Relaxed structures from a DFT study of the Σ41 (540)[001] symmetric tilt grain boundary in fcc Au

They can include metastable forms and reference structures, such as a clean host or a free molecule. Learned potentials proposed many of the starting structures, and made any amorphous part.

One form of the boundary (Au158), relaxed in r2SCAN:
158
Lattice="8.249 0 0 2.0622 13.2048 0 0 0 25.8144" pbc="T T T"
Au 3.09 0.826 0.113
Au 7.219 0.818 0.103
Au 5.154 11.084 0.058
Au 9.282 11.087 0.054
Au 3.096 3.746 0.252
Au 7.211 3.743 0.25
Au 3.12 6.603 0.824
Au 7.192 6.602 0.821
Au 3.101 9.462 1.394
Au 7.215 9.459 1.393
Au 3.092 12.387 1.542
Au 7.221 12.379 1.532
Au 1.029 2.118 1.591
Au 5.157 2.121 1.586
Au 1.03 5.033 1.845
Au 5.155 5.051 1.991
Au 5.159 7.893 2.607
Au 9.284 7.844 2.666
Au 9.283 10.744 2.947
Au 5.16 10.761 2.95
Au 3.108 0.485 2.991
Au 7.206 0.485 2.988
Au 3.12 3.441 3.112
Au 7.193 3.444 3.113
Au 3.13 6.359 3.83
Au 7.19 6.36 3.829
Au 3.083 9.149 4.328
Au 7.237 9.149 4.328
Au 1.034 1.788 4.438
Au 3.09 12.06 4.426
Au 7.228 12.067 4.422
Au 5.159 1.844 4.466
Au 1.035 4.74 4.602
Au 5.16 4.795 4.921
Au 5.161 7.595 5.613
Au 9.289 7.436 5.692
Au 3.107 0.23 5.863
Au 7.213 0.228 5.863
Au 3.071 3.25 5.919
Au 7.25 3.251 5.919
Au 9.283 10.395 5.86
Au 5.162 10.451 5.857
Au 1.036 1.697 7.276
Au 5.16 1.753 7.276
Au 1.034 5.029 7.276
Au 3.699 5.792 7.276
Au 6.614 5.788 7.276
Au 3.073 8.749 7.276
Au 7.253 8.739 7.276
Au 3.086 11.866 7.276
Au 7.234 11.865 7.276
Au 3.071 3.25 8.633
Au 7.25 3.251 8.633
Au 3.107 0.23 8.689
Au 7.213 0.228 8.689
Au 9.283 10.395 8.691
Au 5.162 10.451 8.695
Au 9.289 7.436 8.86
Au 5.161 7.595 8.939
Au 5.16 4.795 9.631
Au 1.035 4.74 9.95
Au 1.034 1.788 10.114
Au 5.159 1.844 10.086
Au 3.09 12.06 10.126
Au 7.228 12.067 10.129
Au 3.083 9.149 10.224
Au 7.237 9.149 10.224
Au 3.13 6.359 10.722
Au 7.19 6.36 10.723
Au 3.12 3.441 11.439
Au 7.193 3.444 11.439
Au 3.108 0.485 11.561
Au 7.206 0.485 11.564
Au 9.283 10.744 11.605
Au 5.16 10.761 11.602
Au 9.284 7.844 11.886
Au 5.159 7.893 11.945
Au 5.155 5.051 12.56
Au 1.03 5.033 12.706
Au 1.029 2.118 12.961
Au 5.157 2.121 12.966
Au 3.092 12.387 13.01
Au 7.221 12.379 13.02
Au 3.101 9.462 13.158
Au 7.215 9.459 13.159
Au 3.12 6.603 13.728
Au 7.192 6.602 13.731
Au 3.096 3.746 14.3
Au 7.211 3.743 14.301
Au 3.09 0.826 14.439
Au 7.219 0.818 14.449
Au 5.154 11.084 14.493
Au 9.282 11.087 14.498
Au 9.281 8.172 14.753
Au 5.156 8.154 14.899
Au 5.152 5.312 15.514
Au 1.027 5.361 15.573
Au 5.152 2.444 15.857
Au 1.028 2.461 15.854
Au 3.105 12.72 15.895
Au 7.203 12.72 15.898
Au 3.118 9.761 16.02
Au 7.191 9.763 16.02
Au 3.121 6.845 16.736
Au 7.181 6.845 16.737
Au 3.074 4.056 17.235
Au 7.228 4.056 17.235
Au 3.083 1.138 17.33
Au 7.222 1.145 17.333
Au 9.278 11.416 17.345
Au 5.152 11.361 17.373
Au 9.276 8.465 17.509
Au 5.152 8.41 17.828
Au 5.15 5.61 18.52
Au 1.022 5.769 18.599
Au 1.028 2.81 18.768
Au 5.149 2.754 18.764
Au 3.061 9.954 18.826
Au 7.241 9.954 18.826
Au 3.098 12.977 18.77
Au 7.205 12.974 18.77
Au 3.077 1.339 20.183
Au 7.225 1.339 20.183
Au 3.059 4.465 20.183
Au 7.238 4.456 20.183
Au 3.697 7.417 20.183
Au 6.612 7.412 20.183
Au 9.277 8.175 20.183
Au 5.151 11.452 20.183
Au 9.275 11.508 20.183
Au 3.061 9.954 21.54
Au 7.241 9.954 21.54
Au 1.028 2.81 21.598
Au 5.149 2.754 21.602
Au 3.098 12.977 21.596
Au 7.205 12.974 21.596
Au 5.15 5.61 21.846
Au 1.022 5.769 21.767
Au 5.152 8.41 22.538
Au 9.276 8.465 22.857
Au 3.083 1.138 23.037
Au 7.222 1.145 23.033
Au 5.152 11.361 22.993
Au 9.278 11.416 23.021
Au 3.074 4.056 23.131
Au 7.228 4.056 23.131
Au 3.121 6.845 23.63
Au 7.181 6.845 23.629
Au 3.118 9.761 24.346
Au 7.191 9.763 24.346
Au 5.152 2.444 24.509
Au 1.028 2.461 24.512
Au 3.105 12.72 24.471
Au 7.203 12.72 24.468
Au 1.027 5.361 24.793
Au 5.152 5.312 24.852
Au 5.156 8.154 25.467
Au 9.281 8.172 25.614

One form of the boundary (Au80), relaxed in r2SCAN:
80
Lattice="4.1245 0 0 2.0622 13.2048 0 0 0 26.0101" pbc="T T T"
Au 3.093 0.649 0.197
Au 5.156 10.917 0.162
Au 3.093 3.581 0.311
Au 3.093 6.483 0.967
Au 3.093 9.301 1.534
Au 3.093 12.214 1.632
Au 1.031 1.938 1.668
Au 1.031 4.884 1.915
Au 5.156 7.719 2.798
Au 3.093 0.319 3.087
Au 3.093 3.282 3.146
Au 5.156 10.593 3.066
Au 3.093 6.308 4.05
Au 1.031 1.666 4.54
Au 3.093 9.029 4.516
Au 3.093 11.936 4.532
Au 1.031 4.61 4.638
Au 3.093 0.151 5.974
Au 3.093 3.129 5.974
Au 5.156 7.297 5.974
Au 5.156 10.377 5.974
Au 1.031 4.61 7.31
Au 1.031 1.666 7.408
Au 3.093 9.029 7.432
Au 3.093 11.936 7.416
Au 3.093 6.308 7.899
Au 3.093 3.282 8.802
Au 3.093 0.319 8.861
Au 5.156 10.593 8.883
Au 5.156 7.719 9.15
Au 1.031 4.884 10.034
Au 1.031 1.938 10.28
Au 3.093 12.214 10.316
Au 3.093 9.301 10.414
Au 3.093 6.483 10.981
Au 3.093 3.581 11.638
Au 3.093 0.649 11.752
Au 5.156 10.917 11.787
Au 5.156 8.019 12.1
Au 1.031 5.186 12.853
Au 1.031 2.288 13.167
Au 3.093 12.556 13.202
Au 3.093 9.624 13.316
Au 3.093 6.722 13.972
Au 3.093 3.904 14.539
Au 3.093 0.991 14.637
Au 5.156 11.266 14.673
Au 5.156 8.321 14.92
Au 1.031 5.486 15.803
Au 1.031 2.612 16.071
Au 3.093 12.886 16.092
Au 3.093 9.923 16.151
Au 3.093 6.897 17.055
Au 3.093 1.269 17.537
Au 3.093 4.176 17.521
Au 5.156 11.539 17.545
Au 5.156 8.594 17.643
Au 1.031 2.828 18.979
Au 1.031 5.908 18.979
Au 3.093 10.076 18.979
Au 3.093 13.054 18.979
Au 5.156 8.594 20.315
Au 3.093 1.269 20.421
Au 3.093 4.176 20.437
Au 5.156 11.539 20.413
Au 3.093 6.897 20.904
Au 3.093 9.923 21.807
Au 1.031 2.612 21.888
Au 3.093 12.886 21.866
Au 1.031 5.486 22.155
Au 5.156 8.321 23.039
Au 3.093 0.991 23.321
Au 5.156 11.266 23.285
Au 3.093 3.904 23.419
Au 3.093 6.722 23.986
Au 3.093 9.624 24.643
Au 1.031 2.288 24.792
Au 3.093 12.556 24.757
Au 1.031 5.186 25.105
Au 5.156 8.019 25.858

One form of the boundary (Au80), relaxed in r2SCAN:
80
Lattice="4.1245 0 0 2.0622 13.2048 0 0 0 26.0109" pbc="T T T"
Au 3.099 0.991 0.104
Au 5.159 11.267 0.066
Au 3.101 3.903 0.203
Au 3.097 6.722 0.769
Au 3.092 9.624 1.423
Au 3.094 12.556 1.538
Au 1.035 2.287 1.575
Au 1.035 5.185 1.889
Au 5.152 8.019 2.639
Au 3.092 0.649 2.99
Au 5.152 10.917 2.953
Au 3.094 3.58 3.105
Au 3.089 6.483 3.759
Au 3.086 9.301 4.325
Au 3.088 12.214 4.424
Au 1.028 1.938 4.462
Au 1.027 4.884 4.708
Au 5.147 7.72 5.589
Au 3.087 0.318 5.88
Au 3.087 3.282 5.939
Au 5.147 10.593 5.857
Au 3.084 6.309 6.841
Au 1.023 1.666 7.333
Au 3.083 9.029 7.308
Au 3.085 11.936 7.325
Au 1.022 4.611 7.431
Au 3.085 0.15 8.767
Au 3.084 3.128 8.767
Au 5.144 7.299 8.767
Au 5.146 10.376 8.767
Au 1.022 4.611 10.102
Au 1.023 1.666 10.2
Au 3.083 9.029 10.226
Au 3.085 11.936 10.209
Au 3.084 6.309 10.692
Au 3.087 3.282 11.594
Au 3.087 0.318 11.653
Au 5.147 10.593 11.677
Au 5.147 7.72 11.944
Au 1.027 4.884 12.825
Au 1.028 1.938 13.072
Au 3.088 12.214 13.109
Au 3.086 9.301 13.209
Au 3.089 6.483 13.774
Au 3.094 3.58 14.429
Au 3.092 0.649 14.544
Au 5.152 10.917 14.581
Au 5.152 8.019 14.894
Au 1.035 5.185 15.644
Au 1.035 2.287 15.958
Au 3.094 12.556 15.995
Au 3.092 9.624 16.11
Au 3.097 6.722 16.764
Au 3.101 3.903 17.33
Au 3.099 0.991 17.43
Au 5.159 11.267 17.467
Au 5.159 8.32 17.714
Au 1.04 5.485 18.595
Au 1.039 2.612 18.862
Au 3.1 9.923 18.945
Au 3.1 12.887 18.886
Au 3.103 6.896 19.847
Au 3.102 1.269 20.33
Au 3.103 4.175 20.313
Au 5.164 11.539 20.339
Au 5.165 8.593 20.437
Au 1.041 2.829 21.772
Au 1.042 5.906 21.772
Au 3.103 10.076 21.772
Au 3.102 13.055 21.772
Au 5.165 8.593 23.108
Au 3.102 1.269 23.214
Au 3.103 4.175 23.231
Au 5.164 11.539 23.205
Au 3.103 6.896 23.698
Au 3.1 9.923 24.6
Au 1.039 2.612 24.682
Au 3.1 12.887 24.659
Au 1.04 5.485 24.95
Au 5.159 8.32 25.831

One form of the boundary (Au80), relaxed in r2SCAN:
80
Lattice="4.1245 0 0 2.0622 13.2048 0 0 0 26.0102" pbc="T T T"
Au 5.156 9.624 0.132
Au 5.156 12.556 0.246
Au 3.093 2.288 0.281
Au 3.093 5.186 0.594
Au 3.093 8.019 1.347
Au 1.031 0.649 1.696
Au 3.093 10.917 1.661
Au 1.031 3.581 1.809
Au 1.031 6.483 2.466
Au 5.156 9.301 3.033
Au 5.156 12.214 3.131
Au 3.093 1.938 3.167
Au 3.093 4.883 3.414
Au 3.093 7.718 4.297
Au 1.031 0.318 4.586
Au 1.031 3.282 4.645
Au 3.093 10.592 4.565
Au 1.031 6.308 5.549
Au 3.093 1.666 6.039
Au 5.156 9.029 6.015
Au 5.156 11.936 6.031
Au 3.093 4.61 6.137
Au 1.031 0.151 7.473
Au 1.031 3.128 7.473
Au 3.093 7.297 7.473
Au 3.093 10.376 7.473
Au 3.093 4.61 8.809
Au 3.093 1.666 8.907
Au 5.156 9.029 8.931
Au 5.156 11.936 8.915
Au 1.031 6.308 9.397
Au 1.031 3.282 10.301
Au 1.031 0.318 10.36
Au 3.093 10.592 10.382
Au 3.093 7.718 10.649
Au 3.093 4.883 11.533
Au 3.093 1.938 11.779
Au 5.156 12.214 11.815
Au 5.156 9.301 11.913
Au 1.031 6.483 12.48
Au 1.031 3.581 13.137
Au 1.031 0.649 13.251
Au 3.093 10.917 13.286
Au 3.093 8.019 13.599
Au 3.093 5.186 14.352
Au 3.093 2.288 14.666
Au 5.156 12.556 14.701
Au 5.156 9.624 14.815
Au 5.156 6.722 15.471
Au 1.031 3.904 16.038
Au 1.031 0.991 16.136
Au 3.093 11.267 16.172
Au 3.093 8.321 16.419
Au 3.093 5.487 17.302
Au 3.093 2.612 17.57
Au 5.156 9.923 17.65
Au 5.156 12.887 17.591
Au 5.156 6.897 18.554
Au 1.031 1.269 19.036
Au 1.031 4.176 19.02
Au 3.093 11.539 19.044
Au 3.093 8.595 19.142
Au 3.093 2.828 20.478
Au 3.093 5.908 20.478
Au 5.156 10.077 20.478
Au 5.156 13.054 20.478
Au 3.093 8.595 21.814
Au 1.031 1.269 21.92
Au 1.031 4.176 21.936
Au 3.093 11.539 21.912
Au 5.156 6.897 22.402
Au 5.156 9.923 23.307
Au 3.093 2.612 23.387
Au 5.156 12.887 23.365
Au 3.093 5.487 23.654
Au 3.093 8.321 24.538
Au 1.031 0.991 24.82
Au 3.093 11.267 24.784
Au 1.031 3.904 24.918
Au 5.156 6.722 25.485

One form of the boundary (Au78), relaxed in r2SCAN:
78
Lattice="4.1245 0 0 2.0622 13.2048 0 0 0 25.5381" pbc="T T T"
Au 2.062 1.234 0.21
Au 2.062 4.118 0.469
Au 2.062 7.097 0.526
Au 2.062 10.099 0.705
Au 2.062 12.896 1.475
Au 4.124 2.5 1.845
Au 4.124 5.45 1.93
Au 4.124 8.458 1.964
Au 4.124 11.463 2.717
Au 2.062 0.939 3.296
Au 2.062 3.845 3.344
Au 2.062 6.825 3.361
Au 2.062 9.808 3.442
Au 4.124 2.275 4.776
Au 4.124 5.282 4.776
Au 4.124 8.306 4.776
Au 2.062 12.447 4.776
Au 2.062 9.808 6.111
Au 2.062 3.845 6.209
Au 2.062 6.825 6.192
Au 2.062 0.939 6.257
Au 4.124 11.463 6.836
Au 4.124 5.45 7.623
Au 4.124 8.458 7.589
Au 4.124 2.5 7.707
Au 2.062 12.896 8.078
Au 2.062 10.099 8.848
Au 2.062 7.097 9.026
Au 2.062 4.118 9.083
Au 2.062 1.234 9.343
Au 4.124 11.678 9.942
Au 4.124 8.763 10.395
Au 4.124 5.771 10.464
Au 4.124 2.805 10.631
Au 0 0 11.161
Au 2.062 10.4 11.691
Au 2.062 4.441 11.927
Au 2.062 7.434 11.857
Au 2.062 1.527 12.38
Au 4.124 11.97 12.979
Au 4.124 9.087 13.238
Au 4.124 6.108 13.295
Au 4.124 3.106 13.474
Au 4.124 0.309 14.244
Au 2.062 10.704 14.614
Au 2.062 4.747 14.733
Au 2.062 7.755 14.699
Au 2.062 1.742 15.486
Au 4.124 6.38 16.13
Au 4.124 9.36 16.113
Au 4.124 12.266 16.065
Au 4.124 3.397 16.211
Au 4.124 0.758 17.545
Au 2.062 4.899 17.545
Au 2.062 7.923 17.545
Au 2.062 10.93 17.545
Au 4.124 3.397 18.88
Au 4.124 6.38 18.961
Au 4.124 9.36 18.978
Au 4.124 12.266 19.026
Au 2.062 1.742 19.605
Au 2.062 4.747 20.358
Au 2.062 7.755 20.392
Au 2.062 10.704 20.476
Au 4.124 0.309 20.847
Au 4.124 3.106 21.617
Au 4.124 6.108 21.795
Au 4.124 9.087 21.852
Au 4.124 11.97 22.112
Au 2.062 1.527 22.711
Au 2.062 4.441 23.164
Au 2.062 7.434 23.233
Au 2.062 10.4 23.4
Au 0 0 23.93
Au 4.124 2.805 24.46
Au 4.124 5.771 24.626
Au 4.124 8.763 24.696
Au 4.124 11.678 25.149

One form of the boundary (Au162), relaxed in r2SCAN:
162
Lattice="8.249 0 0 2.0622 13.2048 0 0 0 26.3635" pbc="T T T"
Au 7.214 0.936 0.112
Au 3.092 0.969 0.095
Au 5.172 11.276 0.054
Au 9.261 11.267 0.054
Au 3.091 3.89 0.244
Au 7.213 3.788 0.264
Au 7.214 6.67 0.744
Au 3.093 6.79 1.095
Au 7.218 9.642 1.431
Au 3.093 9.704 1.436
Au 3.095 12.568 1.547
Au 1.045 2.241 1.616
Au 5.138 2.237 1.619
Au 7.216 12.556 1.563
Au 1.032 5.117 1.916
Au 5.153 5.114 1.917
Au 5.158 8.091 2.692
Au 9.279 8.088 2.692
Au 3.095 0.649 3.045
Au 5.173 10.968 2.99
Au 9.266 10.964 2.993
Au 7.216 0.637 3.062
Au 7.218 3.501 3.172
Au 3.094 3.563 3.178
Au 7.218 6.415 3.514
Au 3.097 6.534 3.865
Au 3.098 9.417 4.345
Au 7.22 9.315 4.365
Au 7.219 12.235 4.514
Au 3.098 12.269 4.496
Au 1.05 1.938 4.555
Au 5.139 1.929 4.555
Au 1.052 4.861 4.751
Au 5.139 4.859 4.751
Au 5.133 7.86 5.625
Au 9.312 7.858 5.621
Au 5.184 10.674 5.948
Au 9.26 10.671 5.949
Au 7.215 0.34 6.003
Au 3.102 0.355 5.996
Au 7.219 3.228 6.038
Au 3.098 3.304 6.07
Au 7.222 6.179 6.228
Au 3.097 6.28 6.685
Au 3.098 9.146 7.31
Au 7.228 8.899 7.398
Au 1.047 1.709 7.464
Au 5.149 1.698 7.465
Au 1.01 4.69 7.541
Au 5.186 4.691 7.541
Au 7.22 11.918 7.463
Au 3.101 11.986 7.455
Au 3.109 0.168 8.895
Au 7.213 0.167 8.895
Au 7.22 3.148 8.895
Au 3.099 3.212 8.895
Au 7.223 6.394 8.895
Au 1.568 7.335 8.895
Au 4.626 7.333 8.895
Au 5.208 10.321 8.895
Au 9.243 10.335 8.895
Au 1.01 4.69 10.25
Au 5.186 4.691 10.25
Au 1.047 1.709 10.326
Au 5.149 1.698 10.325
Au 7.22 11.918 10.328
Au 3.101 11.986 10.336
Au 7.228 8.899 10.393
Au 3.098 9.146 10.481
Au 3.097 6.28 11.105
Au 7.222 6.179 11.563
Au 3.098 3.304 11.721
Au 7.215 0.34 11.788
Au 3.102 0.355 11.795
Au 7.219 3.228 11.752
Au 5.184 10.674 11.843
Au 9.26 10.671 11.841
Au 5.133 7.86 12.166
Au 9.312 7.858 12.17
Au 1.052 4.861 13.04
Au 5.139 4.859 13.04
Au 1.05 1.938 13.236
Au 5.139 1.929 13.236
Au 7.219 12.235 13.276
Au 3.098 12.269 13.294
Au 7.22 9.315 13.425
Au 3.098 9.417 13.446
Au 3.097 6.534 13.926
Au 7.218 6.415 14.277
Au 7.218 3.501 14.618
Au 3.094 3.563 14.613
Au 3.095 0.649 14.745
Au 7.216 0.637 14.728
Au 5.173 10.968 14.8
Au 9.266 10.964 14.798
Au 5.158 8.091 15.098
Au 9.279 8.088 15.098
Au 1.032 5.117 15.874
Au 5.153 5.114 15.874
Au 1.045 2.241 16.175
Au 5.138 2.237 16.172
Au 3.095 12.568 16.244
Au 7.216 12.556 16.227
Au 7.218 9.642 16.36
Au 3.093 9.704 16.354
Au 3.093 6.79 16.695
Au 7.214 6.67 17.047
Au 7.213 3.788 17.526
Au 3.091 3.89 17.547
Au 7.214 0.936 17.678
Au 3.092 0.969 17.696
Au 5.172 11.276 17.737
Au 9.261 11.267 17.736
Au 5.172 8.346 17.933
Au 9.259 8.344 17.932
Au 1 5.347 18.802
Au 5.178 5.345 18.806
Au 1.051 2.533 19.131
Au 5.128 2.53 19.13
Au 3.092 9.977 19.22
Au 7.209 12.85 19.178
Au 3.096 12.865 19.184
Au 7.213 9.901 19.252
Au 3.089 7.026 19.41
Au 7.214 6.925 19.867
Au 7.213 4.059 20.491
Au 7.21 1.219 20.636
Au 3.091 1.287 20.645
Au 3.083 4.306 20.579
Au 5.162 11.506 20.647
Au 9.265 11.496 20.646
Au 5.126 8.513 20.723
Au 9.302 8.515 20.723
Au 1.069 2.87 22.077
Au 5.103 2.883 22.077
Au 5.685 5.872 22.077
Au 8.743 5.87 22.077
Au 3.088 6.811 22.077
Au 7.212 9.993 22.077
Au 3.091 10.057 22.077
Au 3.099 13.038 22.077
Au 7.202 13.037 22.077
Au 5.126 8.513 23.431
Au 9.302 8.515 23.431
Au 7.21 1.219 23.518
Au 3.091 1.287 23.509
Au 5.162 11.506 23.507
Au 9.265 11.496 23.508
Au 3.083 4.306 23.575
Au 7.213 4.059 23.663
Au 7.214 6.925 24.287
Au 3.089 7.026 24.744
Au 7.213 9.901 24.902
Au 3.092 9.977 24.934
Au 1.051 2.533 25.023
Au 5.128 2.53 25.024
Au 7.209 12.85 24.976
Au 3.096 12.865 24.97
Au 5.178 5.345 25.348
Au 1 5.347 25.352
Au 5.172 8.346 26.221
Au 9.259 8.344 26.222

One form of the boundary (Au156), relaxed in r2SCAN:
156
Lattice="8.249 0 0 2.0622 13.2048 0 0 0 25.6392" pbc="T T T"
Au 3.104 0.655 0.238
Au 7.208 0.661 0.244
Au 5.157 10.906 0.18
Au 9.282 10.902 0.194
Au 3.115 3.628 0.389
Au 7.194 3.631 0.389
Au 3.105 6.477 1.061
Au 7.212 6.48 1.063
Au 3.086 9.28 1.534
Au 7.232 9.284 1.533
Au 1.033 1.973 1.693
Au 5.157 2.003 1.71
Au 3.095 12.213 1.659
Au 7.221 12.222 1.662
Au 1.033 4.91 2.047
Au 5.159 4.93 2.175
Au 5.161 7.681 2.84
Au 9.285 7.608 2.885
Au 3.09 0.382 3.094
Au 7.226 0.374 3.098
Au 5.159 10.599 3.062
Au 9.285 10.567 3.079
Au 3.086 3.373 3.205
Au 7.233 3.371 3.205
Au 3.133 8.976 4.427
Au 7.188 8.972 4.426
Au 1.035 1.848 4.543
Au 5.16 1.834 4.517
Au 3.668 5.9 4.524
Au 6.646 5.894 4.525
Au 3.093 12.015 4.509
Au 7.226 12.003 4.507
Au 1.035 5.001 4.836
Au 9.286 7.671 5.759
Au 3.097 0.305 5.926
Au 7.221 0.305 5.932
Au 3.1 3.364 5.928
Au 7.224 3.364 5.93
Au 5.161 10.506 5.929
Au 9.285 10.506 5.929
Au 5.162 7.671 6.099
Au 5.159 5.001 7.022
Au 1.036 1.834 7.341
Au 5.159 1.848 7.315
Au 2.522 5.894 7.333
Au 7.793 5.9 7.334
Au 7.218 12.015 7.349
Au 3.064 8.972 7.432
Au 7.258 8.976 7.431
Au 3.102 12.003 7.351
Au 3.108 3.371 8.653
Au 7.21 3.373 8.653
Au 3.102 0.374 8.76
Au 7.214 0.382 8.764
Au 5.161 10.567 8.779
Au 9.284 10.599 8.796
Au 5.16 7.608 8.973
Au 9.286 7.681 9.018
Au 1.034 4.93 9.683
Au 5.158 4.91 9.811
Au 1.033 2.003 10.148
Au 5.157 1.973 10.165
Au 3.096 12.222 10.196
Au 7.219 12.213 10.199
Au 3.107 9.284 10.325
Au 7.211 9.28 10.324
Au 3.088 6.48 10.795
Au 7.229 6.477 10.797
Au 3.07 3.631 11.469
Au 7.24 3.628 11.469
Au 3.084 0.661 11.614
Au 7.228 0.655 11.62
Au 5.157 10.902 11.664
Au 9.282 10.906 11.678
Au 5.158 7.98 11.997
Au 9.283 8.01 11.999
Au 1.028 5.224 12.681
Au 5.153 5.194 12.678
Au 1.029 2.303 13.013
Au 5.154 2.299 12.999
Au 3.103 12.543 13.063
Au 7.207 12.55 13.058
Au 3.117 9.574 13.209
Au 7.196 9.577 13.209
Au 3.099 6.725 13.883
Au 7.207 6.728 13.88
Au 3.079 3.921 14.353
Au 7.225 3.925 14.354
Au 3.091 0.983 14.482
Au 7.217 0.991 14.479
Au 5.154 11.202 14.529
Au 9.279 11.232 14.512
Au 9.278 8.295 14.866
Au 5.153 8.275 14.995
Au 5.15 5.524 15.66
Au 1.026 5.597 15.704
Au 1.026 2.638 15.898
Au 5.152 2.606 15.881
Au 3.085 12.831 15.918
Au 7.221 12.823 15.914
Au 3.078 9.834 16.025
Au 7.226 9.832 16.025
Au 3.123 4.233 17.246
Au 7.178 4.229 17.247
Au 3.085 1.201 17.326
Au 7.218 1.189 17.329
Au 3.665 7.311 17.345
Au 6.643 7.305 17.343
Au 5.151 11.371 17.337
Au 9.277 11.357 17.363
Au 9.276 8.203 17.655
Au 1.025 5.534 18.579
Au 1.026 2.699 18.749
Au 5.15 2.699 18.748
Au 3.087 9.841 18.749
Au 7.212 9.841 18.748
Au 7.214 12.9 18.746
Au 3.09 12.9 18.752
Au 5.149 5.534 18.918
Au 5.152 8.203 19.842
Au 5.152 11.357 20.135
Au 3.093 1.189 20.169
Au 7.21 1.201 20.171
Au 2.519 7.305 20.154
Au 7.789 7.311 20.153
Au 9.276 11.371 20.16
Au 3.053 4.229 20.25
Au 7.248 4.233 20.252
Au 3.101 9.832 21.472
Au 7.203 9.834 21.472
Au 1.027 2.606 21.616
Au 5.151 2.638 21.599
Au 3.097 12.823 21.583
Au 7.21 12.831 21.579
Au 1.026 5.524 21.837
Au 5.151 5.597 21.793
Au 9.277 8.275 22.502
Au 5.153 8.295 22.631
Au 3.092 0.991 23.018
Au 7.215 0.983 23.015
Au 5.154 11.232 22.985
Au 9.278 11.202 22.968
Au 3.1 3.925 23.143
Au 7.204 3.921 23.144
Au 3.082 6.728 23.617
Au 7.223 6.725 23.615
Au 3.072 9.577 24.288
Au 7.241 9.574 24.288
Au 7.228 12.543 24.434
Au 3.083 12.55 24.44
Au 1.029 2.299 24.498
Au 5.154 2.303 24.484
Au 1.028 5.194 24.819
Au 5.153 5.224 24.816
Au 5.158 8.01 25.498
Au 9.283 7.98 25.501
